Relaxed point defects in NaCaIrH6 (F-43m)

Each is one defect in a periodic cell, named by the atoms that it adds and removes. Nearby atoms may have rearranged, and its site needn't be the most stable one. Unless it was free, the lattice is the bulk crystal's, which may come from another functional.

Sr in place of one Na atom (Ca20H120Ir20Na19Sr, charge +1), relaxed in r2SCAN:
180
Lattice="-3.5874 7.1749 10.7623 10.7623 7.1749 3.5874 -10.7623 7.1749 -3.5874" pbc="T T T"
H -7.043 5.381 -1.802
H -8.927 7.292 -1.762
Ir -8.957 8.971 -1.792
H -7.29 8.973 -1.785
H -1.829 1.825 -0.132
H -5.373 5.374 -0.132
H -8.953 8.976 -0.127
H -1.796 8.953 -0.131
Na -3.596 3.599 -0.002
Na -7.151 7.159 0.006
Ca -3.58 7.174 -0.009
Na -3.596 10.742 -0.019
Ca -7.161 10.77 0.01
H -1.795 5.388 0.11
H -5.378 8.964 0.11
H -1.829 12.515 0.113
H 0.127 1.831 1.823
H 1.811 3.461 1.801
H -1.785 3.706 1.783
H -3.462 5.379 1.78
Ir -1.791 5.38 1.785
H -0.117 5.384 1.799
H 3.708 5.374 1.781
H -1.799 7.051 1.791
H -5.374 7.292 1.782
H 1.804 7.289 1.784
H -7.05 8.965 1.783
Ir -5.377 8.964 1.782
H -3.706 8.963 1.783
H 0.124 8.954 1.788
Ir 1.799 8.96 1.782
H 3.47 8.959 1.786
H -5.379 10.637 1.786
H 1.796 10.634 1.782
H -8.962 10.877 1.784
H -1.803 10.879 1.799
H -3.464 12.544 1.8
Ir -1.798 12.545 1.793
H -0.119 12.511 1.821
H -7.295 12.55 1.786
H -1.828 14.224 1.823
H -1.798 5.378 3.455
H 5.371 5.37 3.458
H -5.38 8.961 3.454
H 1.798 8.961 3.453
H -1.803 12.539 3.459
H -8.966 12.551 3.457
Na -0.005 3.6 3.591
Ca -7.17 7.175 3.579
Na -3.586 7.169 3.554
Ca 0.004 7.168 3.576
Na 3.566 7.17 3.578
Ca 7.077 7.173 3.579
Ca -10.738 10.744 3.569
Ca -3.602 10.744 3.587
Na 0.011 10.744 3.588
Na -7.17 10.756 3.577
Ca 3.587 10.755 3.58
Na -3.599 14.356 3.591
H 1.795 5.374 3.7
H -8.96 8.964 3.701
H -1.788 8.968 3.693
H 5.369 8.974 3.698
H -5.378 12.551 3.697
H 1.798 12.552 3.707
Ca 0.005 14.346 3.681
H -1.788 16.139 3.708
H -3.702 5.368 5.359
H 0.122 5.377 5.372
Ir 1.794 5.375 5.371
H 1.792 7.047 5.37
H -5.386 7.052 5.359
H -1.781 7.291 5.355
H 5.378 7.291 5.383
H -7.289 8.964 5.372
H -3.464 8.971 5.357
Ir -1.789 8.965 5.364
H -0.119 8.964 5.367
H 3.707 8.969 5.381
Ir 5.379 8.966 5.372
H 7.052 8.965 5.367
H -8.965 10.64 5.37
H -1.79 10.636 5.366
H 5.372 10.637 5.375
H -5.378 10.878 5.37
H 1.803 10.88 5.38
Ir -12.543 12.547 5.367
H -10.877 12.539 5.362
H -3.704 12.55 5.367
H 0.125 12.546 5.39
H 3.469 12.545 5.378
H -7.049 12.556 5.368
Ir -5.376 12.552 5.369
Ir 1.799 12.55 5.38
H -5.379 14.223 5.369
H 1.804 14.225 5.389
H -8.946 14.464 5.365
H -1.794 14.467 5.391
H -3.46 16.145 5.377
Ir -1.79 16.141 5.382
H -0.115 16.143 5.389
H -1.794 17.812 5.379
H -1.789 8.963 7.038
H 5.382 8.967 7.043
H -5.377 12.552 7.042
H -8.946 16.144 7.046
Ca -3.583 7.171 7.066
Na 0.018 7.178 7.142
Ca -7.179 10.772 7.146
Na -3.575 10.774 7.146
H 1.804 12.546 7.051
H -1.793 16.144 7.053
Ca 3.592 7.167 7.163
Ca 0.006 10.755 7.17
Na 3.594 10.759 7.167
Ca 7.178 10.756 7.161
Ca -10.659 14.348 7.165
Na -7.144 14.346 7.16
Ca -3.584 14.343 7.165
Na 0.007 14.347 7.192
Na -3.589 17.922 7.155
H -1.774 5.364 7.287
H -5.388 8.98 7.285
H 1.802 8.966 7.289
H -8.95 12.548 7.286
H 5.382 12.549 7.283
H -1.784 12.553 7.288
H -5.375 16.139 7.286
H -1.755 7.051 8.921
H -3.704 9.002 8.924
H -5.394 10.638 8.948
H -1.771 18.056 8.95
H -3.459 19.694 8.922
Ir -5.384 8.972 8.952
H 0.132 8.963 8.96
Ir 1.805 8.963 8.959
H 3.476 8.964 8.954
H 1.802 10.633 8.957
H -8.956 10.881 8.962
H -1.787 10.88 8.96
H 5.386 10.882 8.957
H -7.286 12.545 8.963
H -0.116 12.549 8.958
Ir -8.957 12.552 8.961
H -3.461 12.564 8.95
Ir -1.787 12.554 8.958
H 3.715 12.552 8.956
Ir 5.386 12.552 8.955
H -8.951 14.226 8.968
H -1.788 14.225 8.956
H -5.374 14.464 8.956
H 1.803 14.47 8.961
H -7.046 16.139 8.955
Ir -5.375 16.136 8.957
H -3.701 16.126 8.951
H 0.128 16.144 8.961
Ir 1.801 16.142 8.961
H -5.377 17.809 8.959
H -1.78 12.562 10.632
H 5.386 12.555 10.628
H 1.801 16.141 10.633
H -1.752 19.693 10.633
Na 0.02 10.767 10.745
Na 3.577 14.341 10.735
Sr -3.584 7.172 10.756
Ca 3.597 10.759 10.752
Ca -3.583 10.857 10.755
Na -3.579 14.345 10.75
Ca 0.006 14.348 10.752
Ca -3.583 17.835 10.753
Na 0.02 17.916 10.76
H -1.75 9.002 10.878
H 1.796 12.548 10.875
H -1.779 16.129 10.87
H 1.797 10.878 12.545
Ir 1.791 12.549 12.546
H 3.465 12.55 12.548
H 1.78 14.223 12.54
H 5.352 14.468 12.507
H 3.713 16.155 12.532

Sr in place of one Na atom (Ca8H48Ir8Na7Sr, atomic moments summing to 0.5 μB), loosely relaxed in HSE06:
72
Lattice="-7.1749 0 7.1749 0 7.1749 7.1749 -7.1749 7.1749 0" pbc="T T T"
Na -7.144 3.591 3.575
Ca -3.591 3.6 3.564
Ca -7.142 7.149 3.636
Na -3.589 7.151 3.57
H -5.368 5.377 3.692
H -8.952 8.958 3.704
H -5.356 3.706 5.373
H -7.046 5.382 5.366
Ir -5.37 5.378 5.376
H -3.698 5.369 5.375
H -5.377 7.056 5.369
H -8.946 7.286 5.376
H -10.624 8.972 5.372
Ir -8.954 8.961 5.376
H -7.278 8.955 5.373
H -8.964 10.632 5.371
H -8.96 8.969 7.049
H -5.371 5.38 7.06
Na -10.761 3.591 7.179
Na -3.58 3.59 7.161
Ca -7.138 3.684 7.176
Sr -14.311 7.143 7.177
Ca -10.699 7.149 7.172
Ca -3.674 7.147 7.175
Na -7.16 7.169 7.164
Ca -7.143 10.709 7.174
H -8.957 5.374 7.278
H -12.509 8.996 7.281
H -5.368 8.971 7.278
H -8.992 12.523 7.283
H -8.941 3.706 8.956
H -10.632 5.372 8.951
Ir -8.956 5.377 8.958
H -7.277 5.381 8.961
H -8.976 7.052 8.963
H -12.522 7.285 8.987
H -5.364 7.285 8.957
H -14.215 9.014 8.981
Ir -12.535 8.981 8.968
H -10.868 8.962 8.98
H -7.044 8.973 8.965
Ir -5.37 8.963 8.959
H -3.7 8.957 8.953
H -5.378 10.639 8.959
H -12.522 10.659 8.966
H -8.959 10.876 8.974
H -10.651 12.539 8.977
Ir -8.973 12.544 8.97
H -7.275 12.527 8.981
H -9 14.225 8.987
H -8.963 5.374 10.629
H -12.537 8.982 10.637
H -5.365 8.964 10.629
H -8.965 12.54 10.638
Na -7.162 3.588 10.749
Ca -7.14 7.147 10.661
Na -3.58 7.17 10.748
Ca -10.771 10.78 10.732
H -12.531 12.536 10.842
H -8.97 8.981 10.874
H -8.961 7.286 12.504
H -10.624 8.969 12.535
Ir -8.959 8.967 12.541
H -7.278 8.992 12.516
H -8.991 10.632 12.54
H -12.528 10.875 12.536
H -14.22 12.53 12.504
Ir -12.536 12.544 12.526
H -10.868 12.531 12.531
H -12.518 14.228 12.501
H -8.98 8.987 14.219
H -12.517 12.528 14.227
